Relaxed structures from a DFT study of an adatom of Se on the S face on free-standing monolayer WSSe (Janus 2H)

They can include metastable forms and reference structures, such as a clean host or a free molecule. Learned potentials proposed many of the starting structures, and made any amorphous part.

A slab (S36Se37W36, charge +2), relaxed in r2SCAN+rVV10:
109
Lattice="19.4011 0 0 -9.7005 16.8018 0 0 0 19" pbc="T T F"
Se 0.003 1.875 6.865
Se 3.231 1.878 6.864
Se 6.469 1.873 6.863
Se 9.705 1.867 6.866
Se 12.93 1.868 6.866
Se 16.167 1.874 6.865
Se -1.621 4.669 6.869
Se 1.617 4.673 6.873
Se 4.854 4.669 6.868
Se 8.083 4.669 6.866
Se 11.318 4.673 6.862
Se 14.553 4.669 6.866
Se -3.232 7.472 6.866
Se 0.003 7.466 6.87
Se 3.23 7.467 6.869
Se 6.467 7.471 6.865
Se 9.704 7.466 6.864
Se 12.932 7.466 6.865
Se -4.847 10.263 6.866
Se -1.62 10.266 6.868
Se 1.617 10.271 6.868
Se 4.853 10.265 6.866
Se 8.08 10.263 6.865
Se 11.318 10.269 6.866
Se -6.464 13.061 6.853
Se -3.233 13.07 6.871
Se 0.004 13.066 6.868
Se 3.229 13.066 6.867
Se 6.467 13.07 6.87
Se 9.697 13.059 6.85
Se -8.083 15.874 6.901
Se -4.835 15.863 6.857
Se -1.616 15.868 6.869
Se 1.617 15.873 6.865
Se 4.85 15.867 6.868
Se 8.069 15.865 6.855
W 3.283 0.013 8.562
W 6.466 0.013 8.565
W 16.169 0.011 8.565
W 19.352 0.008 8.562
W -1.612 2.8 8.567
W 1.617 2.807 8.574
W 4.847 2.799 8.565
W 8.09 2.798 8.564
W 11.318 2.813 8.565
W 14.545 2.798 8.565
W -3.235 5.61 8.568
W -0.007 5.597 8.571
W 3.241 5.598 8.57
W 6.468 5.61 8.567
W 9.698 5.598 8.565
W 12.938 5.598 8.565
W -1.611 8.397 8.568
W 1.617 8.41 8.569
W 4.846 8.397 8.567
W 8.09 8.396 8.565
W 11.317 8.406 8.564
W 14.546 8.396 8.566
W -6.458 11.202 8.564
W -3.235 11.207 8.567
W -0.007 11.196 8.568
W 3.242 11.197 8.567
W 6.468 11.205 8.566
W 9.692 11.202 8.562
W -4.866 14.001 8.566
W -1.608 13.997 8.568
W 1.617 14.013 8.567
W 4.841 13.997 8.567
W 8.102 14.002 8.563
W 11.314 13.965 8.553
W -0.004 16.799 8.566
W 3.239 16.8 8.566
S -8.077 15.891 10.048
S -0.001 1.868 10.105
S 3.236 1.871 10.106
S 6.471 1.875 10.1
S 9.706 1.867 10.096
S 12.929 1.868 10.096
S 16.166 1.874 10.099
S -1.625 4.666 10.101
S 1.618 4.675 10.104
S 4.858 4.665 10.1
S 8.082 4.668 10.096
S 11.318 4.674 10.099
S 14.552 4.667 10.097
S -3.234 7.473 10.1
S 0.003 7.466 10.101
S 3.231 7.467 10.101
S 6.469 7.473 10.099
S 9.705 7.465 10.097
S 12.93 7.466 10.097
S -4.848 10.263 10.098
S -1.622 10.266 10.1
S 1.618 10.274 10.1
S 4.855 10.265 10.099
S 8.081 10.264 10.096
S 11.318 10.272 10.092
S -6.475 13.064 10.101
S -3.238 13.074 10.096
S 0.004 13.065 10.099
S 3.23 13.066 10.098
S 6.474 13.074 10.093
S 9.707 13.062 10.102
S -4.839 15.865 10.103
S -1.62 15.87 10.095
S 1.618 15.875 10.1
S 4.854 15.868 10.095
S 8.072 15.864 10.102
Se -8.076 15.902 12.15

A slab (S36Se37W36, charge +2, net moment 2 μB), relaxed in r2SCAN+rVV10:
109
Lattice="19.4011 0 0 -9.7005 16.8018 0 0 0 19" pbc="T T F"
Se 3.236 1.877 6.849
Se 9.693 13.06 6.849
Se -0.002 1.873 6.856
Se 6.469 1.868 6.857
Se 9.704 1.867 6.858
Se 12.933 1.866 6.858
Se 16.166 1.868 6.861
Se -1.619 4.668 6.86
Se 1.615 4.668 6.865
Se 4.854 4.67 6.859
Se 8.086 4.667 6.856
Se 11.318 4.667 6.853
Se 14.552 4.668 6.858
Se -3.234 7.468 6.857
Se 0.001 7.468 6.859
Se 3.234 7.467 6.857
Se 6.467 7.468 6.855
Se 9.702 7.465 6.856
Se 12.935 7.464 6.857
Se -4.848 10.266 6.861
Se -1.617 10.266 6.86
Se 1.616 10.269 6.858
Se 4.851 10.268 6.857
Se 8.083 10.263 6.859
Se 11.318 10.265 6.856
Se -6.459 13.061 6.855
Se -3.233 13.068 6.864
Se 0.002 13.069 6.861
Se 3.233 13.067 6.86
Se 6.466 13.07 6.865
Se -8.085 15.869 6.903
Se -4.84 15.866 6.857
Se -1.614 15.868 6.861
Se 1.617 15.869 6.858
Se 4.849 15.87 6.86
Se 8.078 15.867 6.857
W 3.273 0.03 8.558
W 6.471 0.004 8.56
W 9.701 0 8.559
W 16.167 -0.001 8.561
W 19.361 0.024 8.564
W -1.615 2.801 8.561
W 1.621 2.792 8.563
W 4.849 2.8 8.557
W 8.086 2.799 8.556
W 11.32 2.806 8.557
W 14.548 2.802 8.558
W -3.233 5.604 8.559
W -0.005 5.602 8.56
W 3.237 5.602 8.559
W 6.471 5.604 8.557
W 9.703 5.599 8.556
W 12.932 5.596 8.557
W -4.85 8.399 8.558
W -1.618 8.397 8.559
W 1.619 8.403 8.558
W 4.85 8.4 8.557
W 8.084 8.396 8.556
W 11.319 8.401 8.556
W -3.231 11.202 8.561
W -0.001 11.201 8.559
W 3.235 11.198 8.558
W 6.467 11.2 8.559
W 9.701 11.201 8.557
W 12.933 11.196 8.559
W -4.855 14.003 8.566
W -1.615 14 8.562
W 1.619 14.006 8.56
W 4.846 14.004 8.561
W 8.094 14.001 8.563
W 11.312 13.952 8.556
W 3.233 16.8 8.559
S -8.067 15.855 10.038
S -0.002 1.876 10.101
S 3.24 1.875 10.102
S 6.471 1.871 10.091
S 9.704 1.869 10.089
S 12.932 1.866 10.09
S 16.163 1.87 10.091
S -1.62 4.668 10.092
S 1.617 4.667 10.09
S 4.856 4.669 10.088
S 8.086 4.667 10.088
S 11.316 4.668 10.092
S 14.551 4.669 10.09
S -3.235 7.468 10.093
S 0.002 7.469 10.091
S 3.235 7.467 10.091
S 6.467 7.468 10.09
S 9.703 7.466 10.088
S 12.934 7.463 10.089
S -4.85 10.264 10.091
S -1.616 10.265 10.092
S 1.617 10.268 10.092
S 4.852 10.267 10.091
S 8.085 10.262 10.088
S 11.316 10.263 10.091
S -6.464 13.058 10.099
S -3.233 13.068 10.095
S 0.003 13.068 10.092
S 3.233 13.065 10.092
S 6.467 13.068 10.09
S 9.698 13.058 10.101
S -4.84 15.87 10.099
S -1.614 15.87 10.092
S 1.616 15.87 10.093
S 4.848 15.871 10.093
S 8.074 15.866 10.101
Se -8.055 15.842 12.151

A slab (S36Se37W36, charge +1, net moment 1 μB), relaxed in r2SCAN+rVV10:
109
Lattice="19.4011 0 0 -9.7005 16.8018 0 0 0 19" pbc="T T F"
Se -0.002 1.873 6.862
Se 3.234 1.881 6.855
Se 6.47 1.868 6.859
Se 9.704 1.868 6.862
Se 12.934 1.869 6.863
Se 16.167 1.87 6.864
Se -1.619 4.67 6.866
Se 1.615 4.668 6.869
Se 4.852 4.669 6.864
Se 8.085 4.669 6.862
Se 11.319 4.669 6.861
Se 14.551 4.669 6.864
Se -3.232 7.469 6.866
Se -0.001 7.467 6.867
Se 3.232 7.468 6.865
Se 6.467 7.467 6.862
Se 9.701 7.466 6.861
Se 12.935 7.468 6.864
Se -4.849 10.265 6.865
Se -1.618 10.268 6.867
Se 1.616 10.268 6.865
Se 4.848 10.266 6.862
Se 8.081 10.264 6.862
Se 11.319 10.268 6.864
Se -6.463 13.063 6.86
Se -3.233 13.067 6.868
Se 0 13.067 6.865
Se 3.231 13.068 6.862
Se 6.466 13.067 6.866
Se 9.693 13.058 6.851
Se -8.085 15.869 6.898
Se -4.837 15.862 6.854
Se -1.613 15.869 6.864
Se 1.618 15.869 6.862
Se 4.847 15.869 6.863
Se 8.072 15.868 6.852
W 3.276 0.023 8.554
W 6.468 0.004 8.56
W 9.703 0.001 8.562
W 12.934 0.002 8.562
W 16.166 0 8.561
W 19.359 0.01 8.559
W -1.616 2.804 8.565
W 1.617 2.797 8.567
W 4.854 2.798 8.56
W 8.086 2.801 8.56
W 11.318 2.805 8.561
W 14.55 2.801 8.563
W -3.235 5.603 8.565
W -0.002 5.599 8.567
W 3.235 5.602 8.564
W 6.468 5.602 8.561
W 9.703 5.6 8.56
W 12.934 5.601 8.562
W -4.85 8.399 8.564
W -1.616 8.402 8.566
W 1.616 8.402 8.565
W 4.851 8.399 8.562
W 8.084 8.399 8.561
W 11.316 8.401 8.561
W -6.462 11.202 8.564
W -3.237 11.202 8.566
W 0 11.201 8.565
W 3.234 11.202 8.562
W 6.465 11.198 8.561
W 9.697 11.201 8.56
W -4.854 14.004 8.565
W -1.614 14.002 8.564
W 1.616 14.004 8.562
W 4.847 14.001 8.562
W 8.094 14.007 8.56
W 11.306 13.961 8.558
S -8.061 15.883 10.037
S -0.004 1.868 10.099
S 3.238 1.872 10.098
S 6.472 1.87 10.094
S 9.703 1.868 10.091
S 12.932 1.869 10.093
S 16.166 1.868 10.094
S -1.621 4.669 10.097
S 1.619 4.667 10.096
S 4.854 4.665 10.092
S 8.085 4.668 10.091
S 11.318 4.669 10.093
S 14.549 4.667 10.094
S -3.233 7.468 10.096
S 0 7.467 10.096
S 3.233 7.468 10.095
S 6.468 7.467 10.093
S 9.701 7.466 10.092
S 12.932 7.468 10.093
S -4.851 10.264 10.096
S -1.618 10.27 10.096
S 1.619 10.27 10.095
S 4.85 10.266 10.094
S 8.081 10.265 10.091
S 11.316 10.267 10.092
S -6.469 13.064 10.098
S -3.234 13.072 10.095
S 0.001 13.068 10.095
S 3.232 13.069 10.094
S 6.472 13.07 10.088
S 9.696 13.06 10.098
S -4.841 15.869 10.099
S -1.616 15.872 10.092
S 1.618 15.871 10.093
S 4.848 15.868 10.092
S 8.074 15.868 10.099
Se -8.057 15.888 12.149

A slab (S36Se37W36), relaxed in r2SCAN+rVV10:
109
Lattice="19.4011 0 0 -9.7005 16.8018 0 0 0 19" pbc="T T F"
Se -0.002 1.879 6.855
Se 3.236 1.88 6.855
Se 6.467 1.866 6.87
Se 9.701 1.866 6.871
Se 12.934 1.866 6.871
Se 16.168 1.867 6.87
Se -1.618 4.671 6.87
Se 1.617 4.669 6.873
Se 4.852 4.671 6.87
Se 8.084 4.667 6.871
Se 11.318 4.667 6.872
Se 14.551 4.667 6.871
Se -3.232 7.468 6.873
Se 0.001 7.468 6.874
Se 3.233 7.468 6.874
Se 6.466 7.468 6.873
Se 9.701 7.467 6.871
Se 12.935 7.467 6.871
Se -4.847 10.264 6.87
Se -1.615 10.267 6.874
Se 1.617 10.267 6.876
Se 4.849 10.267 6.874
Se 8.081 10.264 6.87
Se 11.318 10.268 6.87
Se -6.457 13.06 6.855
Se -3.231 13.066 6.873
Se 0.001 13.067 6.874
Se 3.233 13.067 6.874
Se 6.465 13.067 6.873
Se 9.691 13.059 6.855
Se -8.083 15.868 6.886
Se -4.838 15.863 6.855
Se -1.612 15.867 6.871
Se 1.617 15.867 6.873
Se 4.846 15.867 6.871
Se 8.072 15.864 6.855
W 3.263 0.017 8.551
W 9.701 0 8.57
W 12.934 0 8.57
W 19.372 0.016 8.551
W -1.613 2.803 8.565
W 1.617 2.794 8.564
W 4.846 2.803 8.565
W 8.084 2.8 8.569
W 11.317 2.8 8.57
W 14.551 2.8 8.569
W -3.234 5.6 8.57
W -0.001 5.601 8.57
W 3.235 5.601 8.57
W 6.468 5.6 8.57
W 9.701 5.6 8.57
W 12.934 5.6 8.57
W -4.85 8.4 8.57
W -1.616 8.401 8.572
W 1.617 8.4 8.573
W 4.85 8.401 8.572
W 8.084 8.4 8.57
W 11.318 8.401 8.569
W -6.462 11.204 8.565
W -3.233 11.199 8.57
W 0 11.201 8.573
W 3.234 11.201 8.573
W 6.467 11.199 8.57
W 9.696 11.203 8.565
W -4.855 14.004 8.564
W -1.615 14.002 8.57
W 1.617 14.001 8.572
W 4.849 14.002 8.571
W 8.089 14.004 8.564
W 11.318 13.967 8.552
W -3.233 16.796 8.565
W 6.467 16.797 8.565
S -8.083 15.868 10.046
S -0.001 1.863 10.096
S 3.235 1.864 10.096
S 6.464 1.865 10.095
S 9.7 1.867 10.1
S 12.935 1.867 10.1
S 16.17 1.865 10.095
S -1.617 4.666 10.099
S 1.617 4.661 10.096
S 4.851 4.666 10.099
S 8.084 4.666 10.1
S 11.318 4.667 10.099
S 14.551 4.666 10.099
S -3.234 7.467 10.101
S 0 7.466 10.102
S 3.234 7.466 10.102
S 6.468 7.467 10.101
S 9.702 7.467 10.1
S 12.933 7.467 10.1
S -4.851 10.267 10.099
S -1.617 10.268 10.102
S 1.617 10.267 10.103
S 4.851 10.268 10.103
S 8.085 10.267 10.099
S 11.318 10.271 10.095
S -6.47 13.068 10.096
S -3.238 13.07 10.096
S 0 13.068 10.103
S 3.235 13.068 10.103
S 6.472 13.071 10.096
S 9.704 13.068 10.095
S -4.852 15.871 10.096
S -1.617 15.869 10.099
S 1.617 15.869 10.101
S 4.851 15.869 10.099
S 8.086 15.871 10.096
Se -8.084 15.87 12.145

A slab (S36Se37W36, charge +1, net moment 1 μB), relaxed in HSE06:
109
Lattice="19.3317 0 0 -9.6658 16.7417 0 0 0 19" pbc="T T F"
Se 6.447 1.861 6.85
Se 9.668 1.861 6.849
Se 12.888 1.862 6.85
Se 8.057 4.652 6.849
Se 11.278 4.651 6.848
Se 6.444 7.441 6.849
Se 9.667 7.44 6.849
Se 4.832 10.23 6.849
Se 3.22 13.021 6.85
Se 9.662 13.013 6.85
Se 1.611 15.811 6.849
Se -0.004 1.861 6.862
Se 3.223 1.873 6.852
Se 16.11 1.861 6.857
Se 1.608 4.65 6.859
Se -1.614 4.652 6.856
Se 4.834 4.653 6.854
Se 14.498 4.651 6.852
Se -3.222 7.441 6.853
Se -0.002 7.439 6.855
Se 3.22 7.44 6.851
Se 12.888 7.44 6.852
Se -4.833 10.228 6.856
Se -1.613 10.231 6.855
Se 1.61 10.23 6.851
Se 8.053 10.227 6.852
Se 11.278 10.23 6.856
Se -6.444 13.017 6.862
Se -3.224 13.019 6.86
Se -0.001 13.02 6.852
Se 6.444 13.022 6.857
Se -8.057 15.811 6.907
Se -4.822 15.806 6.853
Se -1.608 15.811 6.854
Se 4.829 15.812 6.852
Se 8.047 15.813 6.851
W 6.448 0.005 8.549
W 9.669 0.001 8.545
W 12.886 0.002 8.545
W 4.839 2.791 8.548
W 8.057 2.791 8.544
W 11.277 2.792 8.543
W 14.496 2.791 8.547
W 3.222 5.582 8.548
W 6.446 5.582 8.544
W 9.668 5.579 8.543
W 12.887 5.58 8.545
W 16.107 5.581 8.549
W -1.612 8.37 8.549
W 1.61 8.371 8.547
W 4.833 8.369 8.544
W 8.055 8.368 8.545
W 11.276 8.368 8.547
W 14.498 8.368 8.549
W 0 11.16 8.547
W 3.222 11.161 8.545
W 6.442 11.157 8.546
W -1.61 13.951 8.549
W 1.61 13.952 8.545
W 4.828 13.952 8.546
W 3.267 0.027 8.554
W 19.287 0.01 8.562
W -1.613 2.797 8.554
W 1.613 2.789 8.558
W -0.003 5.579 8.551
W -6.44 11.156 8.554
W -3.224 11.159 8.552
W 9.662 11.158 8.55
W 11.262 13.906 8.561
W -4.833 13.953 8.559
W 8.063 13.955 8.551
W 6.439 16.739 8.55
S -8.018 15.827 10.026
S -0.008 1.872 10.087
S 3.231 1.876 10.087
S 6.452 1.865 10.077
S 9.668 1.861 10.071
S 12.885 1.861 10.072
S 16.104 1.862 10.076
S -1.617 4.656 10.079
S 1.612 4.655 10.079
S 4.838 4.654 10.072
S 8.057 4.652 10.07
S 11.277 4.65 10.072
S 14.495 4.65 10.074
S -3.222 7.44 10.076
S 0 7.442 10.075
S 3.222 7.442 10.074
S 6.445 7.44 10.072
S 9.665 7.437 10.072
S 12.886 7.438 10.074
S -4.831 10.223 10.079
S -1.61 10.23 10.076
S 1.612 10.231 10.073
S 4.831 10.229 10.072
S 8.05 10.224 10.073
S 11.275 10.224 10.077
S -6.438 13.008 10.087
S -3.217 13.02 10.08
S 0.002 13.021 10.074
S 3.22 13.02 10.072
S 6.443 13.021 10.071
S 9.653 13.005 10.088
S -4.815 15.812 10.087
S -1.605 15.814 10.073
S 1.611 15.812 10.072
S 4.825 15.81 10.074
S 8.034 15.808 10.088
Se -8.001 15.832 12.152

A slab (S36Se37W36, charge +1, net moment 1 μB), relaxed in HSE06:
109
Lattice="19.3317 0 0 -9.6658 16.7417 0 0 0 19" pbc="T T F"
Se 9.667 1.862 6.848
Se 12.887 1.861 6.847
Se 16.109 1.861 6.848
Se 8.057 4.651 6.85
Se 11.277 4.651 6.846
Se 14.498 4.652 6.846
Se -3.22 7.441 6.846
Se 0.003 7.441 6.849
Se 9.667 7.44 6.85
Se 12.888 7.44 6.847
Se -1.608 10.23 6.847
Se 1.614 10.231 6.849
Se 0.003 13.021 6.848
Se 3.225 13.02 6.85
Se 1.612 15.812 6.847
Se 0 1.873 6.852
Se 3.227 1.861 6.862
Se 6.445 1.861 6.856
Se 1.616 4.65 6.857
Se -1.611 4.653 6.851
Se 4.837 4.652 6.854
Se 3.225 7.439 6.853
Se 6.446 7.441 6.851
Se -4.83 10.228 6.85
Se 4.837 10.231 6.853
Se 8.057 10.228 6.854
Se 11.277 10.231 6.855
Se -6.438 13.014 6.85
Se -3.221 13.022 6.856
Se 6.447 13.019 6.857
Se 9.667 13.018 6.862
Se -8.052 15.811 6.909
Se -4.824 15.813 6.852
Se -1.606 15.812 6.851
Se 4.832 15.812 6.852
Se 8.046 15.807 6.853
W 9.67 0.002 8.543
W 12.886 0.001 8.543
W 16.106 0.005 8.547
W 8.059 2.791 8.546
W 11.278 2.792 8.541
W 14.498 2.792 8.541
W 17.716 2.792 8.547
W -3.223 5.583 8.542
W 0.002 5.583 8.546
W 3.227 5.58 8.549
W 6.448 5.582 8.547
W 9.669 5.58 8.543
W 12.887 5.58 8.541
W -4.832 8.368 8.542
W -1.61 8.37 8.542
W 1.613 8.371 8.544
W 4.836 8.37 8.547
W 8.057 8.368 8.547
W 11.279 8.368 8.545
W -6.438 11.158 8.549
W -3.218 11.157 8.544
W 0.002 11.161 8.542
W 3.224 11.161 8.545
W 6.448 11.159 8.55
W -1.605 13.952 8.545
W 1.613 13.952 8.543
W 4.833 13.951 8.547
W 3.268 0.011 8.563
W 19.288 0.028 8.554
W 1.611 2.789 8.556
W 4.836 2.797 8.553
W 9.664 11.156 8.553
W 11.293 13.906 8.562
W -4.839 13.955 8.551
W 8.055 13.953 8.557
W -3.215 16.738 8.55
S -8.093 15.825 10.027
S -0.009 1.878 10.086
S 3.231 1.873 10.087
S 6.452 1.862 10.075
S 9.671 1.862 10.071
S 12.887 1.862 10.068
S 16.102 1.866 10.075
S -1.615 4.655 10.07
S 1.611 4.656 10.077
S 4.84 4.657 10.078
S 8.06 4.651 10.072
S 11.279 4.65 10.07
S 14.498 4.652 10.068
S -3.221 7.44 10.07
S 0.001 7.443 10.071
S 3.224 7.442 10.073
S 6.446 7.44 10.074
S 9.669 7.438 10.072
S 12.89 7.437 10.07
S -4.826 10.224 10.071
S -1.607 10.229 10.07
S 1.611 10.232 10.071
S 4.834 10.231 10.073
S 8.055 10.223 10.077
S 11.28 10.224 10.075
S -6.428 13.004 10.088
S -3.219 13.02 10.07
S 0.004 13.021 10.07
S 3.222 13.021 10.072
S 6.44 13.019 10.078
S 9.66 13.008 10.086
S -4.81 15.808 10.088
S -1.6 15.81 10.073
S 1.612 15.812 10.07
S 4.828 15.815 10.071
S 8.036 15.812 10.086
Se -8.119 15.834 12.154

A slab (S36Se37W36), relaxed in HSE06:
109
Lattice="19.3317 0 0 -9.6658 16.7417 0 0 0 19" pbc="T T F"
Se -0.001 1.87 6.853
Se 3.224 1.871 6.853
Se 6.443 1.86 6.864
Se 9.666 1.86 6.863
Se 12.888 1.86 6.863
Se 16.11 1.86 6.863
Se -1.612 4.654 6.863
Se 1.611 4.652 6.866
Se 4.834 4.654 6.863
Se 8.055 4.65 6.863
Se 11.277 4.65 6.863
Se 14.499 4.651 6.863
Se -3.221 7.441 6.864
Se 0.001 7.441 6.865
Se 3.222 7.442 6.865
Se 6.443 7.441 6.865
Se 9.666 7.441 6.863
Se 12.888 7.441 6.863
Se -4.83 10.229 6.863
Se -1.61 10.231 6.865
Se 1.611 10.231 6.866
Se 4.832 10.231 6.865
Se 8.052 10.229 6.863
Se 11.277 10.232 6.864
Se -6.435 13.015 6.853
Se -3.22 13.02 6.866
Se 0.001 13.02 6.865
Se 3.221 13.021 6.865
Se 6.443 13.021 6.866
Se 9.658 13.014 6.852
Se -8.054 15.811 6.884
Se -4.823 15.807 6.852
Se -1.607 15.81 6.863
Se 1.611 15.811 6.864
Se 4.83 15.811 6.863
Se 8.045 15.808 6.853
W 3.249 0.016 8.547
W 19.305 0.015 8.547
W 11.277 13.92 8.547
W 9.666 0 8.557
W 12.887 0.001 8.557
W -1.607 2.793 8.555
W 1.611 2.785 8.555
W 4.829 2.793 8.555
W 8.055 2.79 8.556
W 11.277 2.79 8.556
W 14.499 2.79 8.556
W -3.223 5.581 8.557
W -0.001 5.581 8.558
W 3.223 5.581 8.558
W 6.445 5.581 8.557
W 9.666 5.581 8.556
W 12.888 5.581 8.556
W -4.833 8.37 8.557
W -1.61 8.371 8.559
W 1.611 8.37 8.559
W 4.833 8.371 8.559
W 8.055 8.37 8.557
W 11.277 8.371 8.556
W -6.439 11.163 8.555
W -3.222 11.159 8.558
W 0 11.161 8.559
W 3.222 11.161 8.559
W 6.444 11.16 8.558
W 9.662 11.163 8.555
W -4.837 13.954 8.555
W -1.609 13.952 8.558
W 1.611 13.951 8.559
W 4.832 13.952 8.558
W 8.059 13.954 8.555
W -3.221 16.737 8.555
W 6.443 16.737 8.555
S -8.054 15.811 10.042
S -0.002 1.859 10.084
S 3.224 1.86 10.084
S 6.442 1.859 10.081
S 9.666 1.861 10.083
S 12.888 1.861 10.083
S 16.111 1.859 10.08
S 1.611 4.647 10.082
S 8.055 4.65 10.083
S 14.498 4.65 10.083
S -1.612 4.651 10.083
S 4.834 4.651 10.084
S 11.277 4.65 10.083
S -3.222 7.44 10.084
S 0 7.44 10.086
S 3.222 7.441 10.086
S 6.445 7.44 10.084
S 9.667 7.441 10.083
S 12.887 7.441 10.083
S -4.833 10.23 10.084
S -1.611 10.231 10.085
S 1.611 10.231 10.085
S 4.833 10.231 10.086
S 8.055 10.23 10.084
S 11.277 10.233 10.08
S -6.445 13.02 10.084
S -3.225 13.023 10.081
S 0 13.021 10.086
S 3.222 13.022 10.086
S 6.447 13.023 10.082
S 9.667 13.02 10.083
S -4.832 15.813 10.084
S -1.61 15.812 10.084
S 1.611 15.812 10.084
S 4.832 15.812 10.084
S 8.054 15.814 10.083
Se -8.052 15.81 12.148

A slab (S36Se37W36, charge +2), relaxed in HSE06:
109
Lattice="19.3317 0 0 -9.6658 16.7417 0 0 0 19" pbc="T T F"
Se -0.004 1.862 6.862
Se 3.221 1.876 6.856
Se 6.449 1.861 6.857
Se 9.669 1.858 6.862
Se 12.887 1.863 6.861
Se 16.111 1.862 6.866
Se 14.498 4.65 6.863
Se -1.614 4.654 6.865
Se 1.61 4.652 6.869
Se 4.833 4.651 6.865
Se 8.057 4.654 6.861
Se 11.282 4.651 6.858
Se -3.219 7.441 6.864
Se -0.002 7.438 6.866
Se 3.219 7.444 6.862
Se 6.446 7.441 6.859
Se 9.667 7.437 6.86
Se 12.889 7.44 6.863
Se -4.833 10.227 6.866
Se -1.613 10.233 6.868
Se 1.612 10.231 6.863
Se 4.829 10.228 6.86
Se 8.052 10.229 6.863
Se 11.281 10.228 6.862
Se -6.441 13.019 6.867
Se -3.22 13.019 6.87
Se -0.001 13.018 6.866
Se 3.219 13.023 6.862
Se 6.445 13.022 6.868
Se 9.658 13.01 6.851
Se -8.052 15.812 6.905
Se -4.824 15.803 6.863
Se -1.61 15.813 6.866
Se 1.613 15.811 6.861
Se 4.828 15.811 6.863
Se 8.045 15.814 6.853
W 3.263 0.034 8.558
W 6.441 0.007 8.558
W 12.887 0.004 8.558
W 19.294 0.007 8.559
W -1.606 2.797 8.561
W 1.608 2.785 8.564
W 4.84 2.782 8.556
W 8.057 2.793 8.555
W 11.275 2.794 8.557
W 14.498 2.788 8.558
W -0.001 5.576 8.562
W 3.223 5.588 8.56
W 6.442 5.583 8.556
W 9.672 5.576 8.556
W 12.888 5.581 8.558
W 16.105 5.583 8.56
W -4.83 8.366 8.56
W -1.61 8.373 8.562
W 1.607 8.372 8.56
W 4.837 8.366 8.557
W 8.056 8.371 8.556
W 11.273 8.369 8.557
W -6.44 11.161 8.561
W -3.229 11.161 8.564
W 0.003 11.157 8.561
W 3.224 11.164 8.558
W 6.436 11.156 8.557
W 9.669 11.159 8.556
W -4.831 13.948 8.569
W 11.255 13.909 8.559
W -1.609 13.953 8.563
W 1.608 13.953 8.559
W 4.829 13.95 8.558
W 8.07 13.962 8.557
W 0.004 16.738 8.558
W 6.441 16.738 8.558
S -8.014 15.817 10.048
S -0.006 1.857 10.094
S 3.225 1.875 10.097
S 6.454 1.864 10.09
S 9.667 1.859 10.084
S 12.884 1.864 10.087
S 16.111 1.861 10.085
S 4.835 4.646 10.083
S 14.496 4.647 10.087
S -1.617 4.655 10.091
S 1.616 4.651 10.09
S 8.055 4.654 10.083
S 11.281 4.651 10.088
S -3.219 7.441 10.091
S -0.002 7.437 10.09
S 3.22 7.446 10.089
S 6.449 7.441 10.087
S 9.665 7.435 10.085
S 12.885 7.441 10.086
S -4.837 10.223 10.092
S -1.613 10.234 10.09
S 1.617 10.232 10.09
S 4.83 10.226 10.087
S 8.052 10.231 10.082
S 11.28 10.227 10.087
S -6.448 13.019 10.096
S -3.214 13.02 10.096
S 0 13.018 10.09
S 3.219 13.024 10.088
S 6.452 13.024 10.08
S 9.656 13.007 10.096
S -4.825 15.809 10.098
S -1.612 15.819 10.087
S 1.615 15.813 10.089
S 4.828 15.808 10.086
S 8.044 15.815 10.096
Se -7.963 15.814 12.149

A slab (S36Se37W36, charge -1, net moment 1 μB), relaxed in r2SCAN+rVV10:
109
Lattice="19.4011 0 0 -9.7005 16.8018 0 0 0 19" pbc="T T F"
Se 0.001 1.865 6.764
Se 3.229 1.866 6.829
Se 6.465 1.864 6.837
Se 9.701 1.865 6.838
Se 12.937 1.864 6.836
Se 16.174 1.867 6.829
Se -1.614 4.661 6.829
Se 1.614 4.662 6.828
Se 4.85 4.666 6.835
Se 8.083 4.667 6.835
Se 11.318 4.667 6.835
Se 14.552 4.666 6.835
Se -3.23 7.465 6.837
Se 0 7.46 6.838
Se 3.231 7.465 6.837
Se 6.467 7.466 6.836
Se 9.701 7.467 6.836
Se 12.934 7.466 6.836
Se -4.849 10.267 6.838
Se -1.616 10.266 6.84
Se 1.617 10.266 6.839
Se 4.85 10.267 6.838
Se 8.085 10.268 6.836
Se 11.317 10.268 6.836
Se -6.466 13.07 6.837
Se -3.233 13.068 6.84
Se 0 13.067 6.84
Se 3.234 13.068 6.839
Se 6.468 13.07 6.837
Se 9.701 13.069 6.836
Se -8.086 15.872 6.829
Se -4.855 15.871 6.839
Se -1.617 15.867 6.839
Se 1.618 15.867 6.839
Se 4.856 15.871 6.838
Se 8.087 15.872 6.828
W 0 0.044 8.522
W 3.226 0.003 8.532
W 6.465 -0.001 8.536
W 9.701 -0.001 8.536
W 12.937 -0.001 8.536
W 16.175 0.004 8.532
W -1.575 2.776 8.522
W 1.577 2.777 8.522
W 4.852 2.804 8.534
W 8.083 2.798 8.534
W 11.319 2.798 8.534
W 14.549 2.804 8.534
W 0 5.591 8.532
W 3.238 5.598 8.534
W 6.467 5.599 8.533
W 9.701 5.6 8.533
W 12.935 5.599 8.533
W 16.163 5.599 8.534
W -4.848 8.4 8.534
W -1.614 8.398 8.536
W 1.615 8.398 8.536
W 4.849 8.399 8.535
W 8.084 8.4 8.533
W 11.317 8.4 8.533
W -6.466 11.202 8.535
W -3.233 11.201 8.537
W 0 11.201 8.537
W 3.234 11.2 8.536
W 6.467 11.202 8.535
W 9.701 11.202 8.534
W -4.851 14.004 8.536
W -1.616 14 8.537
W 1.617 14.001 8.537
W 4.852 14.004 8.536
W 8.087 13.998 8.534
W 11.315 13.998 8.534
S 0.001 1.865 10.091
S 3.221 1.873 10.058
S 6.465 1.866 10.065
S 9.701 1.866 10.064
S 12.937 1.866 10.065
S 16.181 1.873 10.057
S -1.616 4.651 10.058
S 1.616 4.651 10.058
S 4.851 4.666 10.064
S 8.084 4.666 10.063
S 11.318 4.666 10.063
S 14.551 4.666 10.064
S -3.232 7.464 10.065
S 0 7.457 10.064
S 3.233 7.463 10.065
S 6.467 7.466 10.063
S 9.701 7.466 10.063
S 12.934 7.466 10.063
S -4.85 10.267 10.065
S -1.616 10.266 10.067
S 1.617 10.266 10.066
S 4.851 10.267 10.065
S 8.085 10.267 10.063
S 11.317 10.267 10.064
S -6.468 13.07 10.066
S -3.234 13.068 10.067
S 0.001 13.067 10.067
S 3.235 13.068 10.066
S 6.469 13.07 10.065
S 9.701 13.068 10.064
S -8.096 15.876 10.058
S -4.858 15.873 10.065
S -1.618 15.868 10.066
S 1.618 15.868 10.066
S 4.859 15.873 10.064
S 8.096 15.876 10.058
Se 0.004 1.864 12.236
